Relaxed surfaces of MoZn7 (Fm-3m)

Miller indices refer to the conventional cell with roughly a = 7.7 Å. A slab's termination, or an adsorbate's site, needn't be the most stable one. Unless it was free, the lattice is the bulk crystal's, which may come from another functional.

A (100) slab (3 Mo and 21 Zn atoms), relaxed in RPBE:
24
Lattice="5.5846 0 0 0 5.5846 0 0 0 26.4268" pbc="T T F"
Zn 4.174 1.165 7.621
Zn 1.217 1.343 7.559
Zn 3.995 4.121 7.56
Zn 5.546 2.798 9.327
Zn 2.54 5.377 9.327
Mo 2.723 2.616 9.357
Zn 1.269 1.213 11.229
Zn 4.143 1.195 11.166
Zn 4.126 4.069 11.229
Zn 1.289 4.049 11.251
Zn 2.757 2.581 13.204
Zn 5.517 2.636 13.204
Zn 2.703 5.406 13.204
Mo 5.485 5.438 13.204
Zn 1.269 1.213 15.178
Zn 4.143 1.195 15.242
Zn 1.289 4.049 15.156
Zn 4.126 4.069 15.178
Mo 2.723 2.616 17.051
Zn 5.546 2.798 17.08
Zn 2.54 5.377 17.08
Zn 4.174 1.165 18.786
Zn 1.217 1.343 18.848
Zn 3.995 4.121 18.847

A (100) slab with H added as an adsorbate (1 H, 6 Mo and 42 Zn atoms), relaxed in RPBE with the first 28 atoms held:
49
Lattice="5.5846 5.5846 0 -5.5846 5.5846 0 0 0 26.4268" pbc="T T F"
Zn 1.217 1.343 6.309
Zn -1.589 4.121 6.31
Zn 3.995 4.121 6.31
Zn 1.217 6.928 6.309
Zn -1.411 6.749 6.371
Zn 4.174 6.749 6.371
Zn -0.039 2.798 8.077
Zn -3.044 5.377 8.077
Zn 2.54 5.377 8.077
Mo -2.862 8.2 8.107
Mo 2.723 8.2 8.107
Zn -0.039 8.383 8.077
Zn -1.441 6.779 9.916
Zn 4.143 6.779 9.916
Zn 1.289 4.049 10.001
Zn -1.459 4.069 9.979
Zn -4.315 6.797 9.979
Zn 1.269 6.797 9.979
Zn 1.289 9.634 10.001
Zn -1.459 9.653 9.979
Zn -0.068 2.636 11.954
Zn -2.882 5.406 11.954
Mo -0.1 5.438 11.954
Zn 2.703 5.406 11.954
Zn -2.828 8.166 11.954
Zn -0.068 8.22 11.954
Zn 2.757 8.166 11.954
Mo -0.1 11.023 11.954
Zn -1.444 4.042 13.889
Zn 1.31 4.056 13.912
Zn -4.339 6.808 13.924
Zn -1.438 6.802 13.9
Zn 1.31 6.787 13.919
Zn 1.248 9.624 13.917
Zn 4.133 6.779 14.011
Zn -1.455 9.652 14.002
Zn -2.872 5.425 15.675
Mo -2.864 8.155 15.835
Mo 2.72 8.28 15.833
Zn -0.034 2.908 15.881
Zn -0.039 7.946 15.882
Zn 2.316 5.416 15.998
Zn 4.078 4.112 17.446
Zn 1.13 1.217 17.456
Zn 4.057 6.749 17.459
Zn 1.14 9.614 17.474
Zn -1.72 4.038 17.712
Zn -1.724 6.822 17.72
H -1.16 5.423 18.61

A (100) slab with H added as an adsorbate (1 H, 6 Mo and 42 Zn atoms), relaxed in RPBE with the first 28 atoms held:
49
Lattice="5.5846 5.5846 0 -5.5846 5.5846 0 0 0 26.4268" pbc="T T F"
Zn 1.217 1.343 6.309
Zn -1.589 4.121 6.31
Zn 3.995 4.121 6.31
Zn 1.217 6.928 6.309
Zn -1.411 6.749 6.371
Zn 4.174 6.749 6.371
Zn -0.039 2.798 8.077
Zn -3.044 5.377 8.077
Zn 2.54 5.377 8.077
Mo -2.862 8.2 8.107
Mo 2.723 8.2 8.107
Zn -0.039 8.383 8.077
Zn -1.441 6.779 9.916
Zn 4.143 6.779 9.916
Zn 1.289 4.049 10.001
Zn -1.459 4.069 9.979
Zn -4.315 6.797 9.979
Zn 1.269 6.797 9.979
Zn 1.289 9.634 10.001
Zn -1.459 9.653 9.979
Zn -0.068 2.636 11.954
Zn -2.882 5.406 11.954
Mo -0.1 5.438 11.954
Zn 2.703 5.406 11.954
Zn -2.828 8.166 11.954
Zn -0.068 8.22 11.954
Zn 2.757 8.166 11.954
Mo -0.1 11.023 11.954
Zn 1.292 4.046 13.903
Zn -1.456 4.061 13.917
Zn -4.315 6.799 13.928
Zn 1.277 6.794 13.917
Zn 1.288 9.635 13.906
Zn -1.46 9.653 13.928
Zn -1.439 6.777 13.977
Zn 4.149 6.774 13.993
Zn -0.034 2.826 15.844
Zn -3.028 5.383 15.811
Zn 2.512 5.373 15.844
Mo -2.852 8.19 15.825
Mo 2.728 8.195 15.82
Zn -0.044 8.366 15.811
Zn 4.228 6.695 17.505
Zn -1.506 6.845 17.521
Zn 1.216 1.349 17.605
Zn -1.744 4.025 17.639
Zn 3.989 4.123 17.604
Zn 1.313 7.083 17.639
H -0.456 5.794 18.317

A (100) slab with H added as an adsorbate (1 H, 6 Mo and 42 Zn atoms), relaxed in RPBE with the first 28 atoms held:
49
Lattice="5.5846 5.5846 0 -5.5846 5.5846 0 0 0 26.4268" pbc="T T F"
Zn 1.217 1.343 6.309
Zn -1.589 4.121 6.31
Zn 3.995 4.121 6.31
Zn 1.217 6.928 6.309
Zn -1.411 6.749 6.371
Zn 4.174 6.749 6.371
Zn -0.039 2.798 8.077
Zn -3.044 5.377 8.077
Zn 2.54 5.377 8.077
Mo -2.862 8.2 8.107
Mo 2.723 8.2 8.107
Zn -0.039 8.383 8.077
Zn -1.441 6.779 9.916
Zn 4.143 6.779 9.916
Zn 1.289 4.049 10.001
Zn -1.459 4.069 9.979
Zn -4.315 6.797 9.979
Zn 1.269 6.797 9.979
Zn 1.289 9.634 10.001
Zn -1.459 9.653 9.979
Zn -0.068 2.636 11.954
Zn -2.882 5.406 11.954
Mo -0.1 5.438 11.954
Zn 2.703 5.406 11.954
Zn -2.828 8.166 11.954
Zn -0.068 8.22 11.954
Zn 2.757 8.166 11.954
Mo -0.1 11.023 11.954
Zn -1.469 4.066 13.926
Zn 1.277 4.062 13.908
Zn -4.298 6.789 13.902
Zn 1.273 6.807 13.926
Zn -1.45 9.637 13.903
Zn 1.306 9.617 13.905
Zn -1.432 6.771 14.003
Zn 4.159 6.765 13.983
Zn -0.022 2.714 15.783
Zn 2.626 5.361 15.783
Mo -2.866 8.205 15.797
Zn -3.137 5.383 15.856
Mo 2.732 8.192 15.883
Zn -0.044 8.474 15.857
Zn -1.364 4.245 17.39
Zn 1.095 6.701 17.39
Zn 4.286 6.638 17.512
Zn -1.45 6.788 17.466
H 2.576 8.354 17.65
Zn 1.276 1.477 17.685
Zn 3.865 4.061 17.684

A (100) slab with Cl added as an adsorbate (1 Cl, 6 Mo and 42 Zn atoms), relaxed in RPBE with the first 28 atoms held:
49
Lattice="5.5846 5.5846 0 -5.5846 5.5846 0 0 0 26.4268" pbc="T T F"
Zn 1.217 1.343 6.31
Zn -1.589 4.121 6.31
Zn 3.995 4.121 6.31
Zn 1.217 6.928 6.31
Zn -1.411 6.749 6.371
Zn 4.174 6.749 6.371
Zn -0.039 2.798 8.077
Zn -3.044 5.377 8.077
Zn 2.54 5.377 8.077
Mo -2.862 8.2 8.107
Mo 2.723 8.2 8.107
Zn -0.039 8.383 8.077
Zn -1.441 6.779 9.916
Zn 4.143 6.779 9.916
Zn 1.289 4.049 10.001
Zn -1.459 4.069 9.979
Zn -4.315 6.797 9.979
Zn 1.269 6.797 9.979
Zn 1.289 9.634 10.001
Zn -1.459 9.653 9.979
Zn -0.068 2.636 11.954
Zn -2.882 5.406 11.954
Mo -0.1 5.438 11.954
Zn 2.703 5.406 11.954
Zn -2.827 8.166 11.954
Zn -0.068 8.22 11.954
Zn 2.757 8.166 11.954
Mo -0.1 11.023 11.954
Zn 1.293 4.045 13.891
Zn -1.46 4.059 13.902
Zn -4.312 6.79 13.937
Zn 1.28 6.798 13.902
Zn 1.281 9.642 13.934
Zn -1.452 9.651 13.937
Zn -1.445 6.783 13.964
Zn 4.147 6.775 13.995
Zn -0.044 2.88 15.841
Zn -2.926 5.382 15.829
Zn 2.459 5.382 15.841
Mo -2.856 8.194 15.818
Mo 2.719 8.204 15.826
Zn -0.043 8.264 15.829
Zn 4.229 6.694 17.441
Zn 1.155 1.286 17.519
Zn 4.053 4.183 17.519
Zn -1.835 3.915 17.737
Zn -1.696 7.035 17.707
Zn 1.423 7.173 17.737
Cl -0.354 5.692 19.124

A (100) slab with Cl added as an adsorbate (1 Cl, 6 Mo and 42 Zn atoms), relaxed in RPBE with the first 28 atoms held:
49
Lattice="5.5846 5.5846 0 -5.5846 5.5846 0 0 0 26.4268" pbc="T T F"
Zn 1.217 1.343 6.309
Zn -1.589 4.121 6.31
Zn 3.995 4.121 6.31
Zn 1.217 6.928 6.309
Zn -1.411 6.749 6.371
Zn 4.174 6.749 6.371
Zn -0.039 2.798 8.077
Zn -3.044 5.377 8.077
Zn 2.54 5.377 8.077
Mo -2.862 8.2 8.107
Mo 2.723 8.2 8.107
Zn -0.039 8.383 8.077
Zn -1.441 6.779 9.916
Zn 4.143 6.779 9.916
Zn 1.289 4.049 10.001
Zn -1.459 4.069 9.979
Zn -4.315 6.797 9.979
Zn 1.269 6.797 9.979
Zn 1.289 9.634 10.001
Zn -1.459 9.653 9.979
Zn -0.068 2.636 11.954
Zn -2.882 5.406 11.954
Mo -0.1 5.438 11.954
Zn 2.703 5.406 11.954
Zn -2.828 8.166 11.954
Zn -0.068 8.22 11.954
Zn 2.757 8.166 11.954
Mo -0.1 11.023 11.954
Zn -1.455 4.043 13.881
Zn 1.305 4.054 13.898
Zn -4.331 6.791 13.944
Zn -1.448 6.8 13.893
Zn 1.304 6.794 13.906
Zn 1.255 9.642 13.936
Zn 4.137 6.778 14.01
Zn -1.452 9.651 14
Zn -2.743 5.425 15.767
Mo -2.876 8.163 15.826
Mo 2.708 8.278 15.825
Zn -0.059 2.964 15.883
Zn -0.059 7.899 15.885
Zn 2.268 5.424 15.981
Zn 1.09 1.204 17.371
Zn 4.056 4.146 17.402
Zn 4.058 6.708 17.396
Zn 1.09 9.655 17.379
Zn -1.844 3.807 17.873
Zn -1.846 7.048 17.871
Cl -1.076 5.423 19.407

A (100) slab (6 Mo and 42 Zn atoms), relaxed in RPBE with the first 28 atoms held:
48
Lattice="5.5846 5.5846 0 -5.5846 5.5846 0 0 0 26.4268" pbc="T T F"
Zn 1.217 1.343 6.31
Zn -1.589 4.121 6.31
Zn 3.995 4.121 6.31
Zn 1.217 6.928 6.31
Zn -1.411 6.749 6.371
Zn 4.174 6.749 6.371
Zn -0.039 2.798 8.077
Zn -3.044 5.377 8.077
Zn 2.54 5.377 8.077
Mo -2.862 8.2 8.107
Mo 2.723 8.2 8.107
Zn -0.039 8.383 8.077
Zn -1.441 6.779 9.916
Zn 4.143 6.779 9.916
Zn 1.289 4.049 10.001
Zn -1.459 4.069 9.979
Zn -4.315 6.797 9.979
Zn 1.269 6.797 9.979
Zn 1.289 9.634 10.001
Zn -1.459 9.653 9.979
Zn -0.068 2.636 11.954
Zn -2.882 5.406 11.954
Mo -0.1 5.438 11.954
Zn 2.703 5.406 11.954
Zn -2.827 8.166 11.954
Zn -0.068 8.22 11.954
Zn 2.757 8.166 11.954
Mo -0.1 11.023 11.954
Zn 1.29 4.048 13.908
Zn -1.459 4.069 13.931
Zn -4.316 6.798 13.93
Zn 1.27 6.797 13.931
Zn 1.289 9.634 13.909
Zn -1.46 9.654 13.93
Zn -1.442 6.78 13.992
Zn 4.142 6.78 13.998
Zn -0.038 2.801 15.837
Zn -3.04 5.378 15.83
Zn 2.537 5.376 15.837
Mo -2.861 8.2 15.805
Mo 2.722 8.201 15.808
Zn -0.04 8.378 15.83
Zn 4.173 6.75 17.537
Zn -1.413 6.751 17.54
Zn 1.217 1.335 17.596
Zn -1.591 4.122 17.605
Zn 4.003 4.121 17.596
Zn 1.217 6.929 17.605
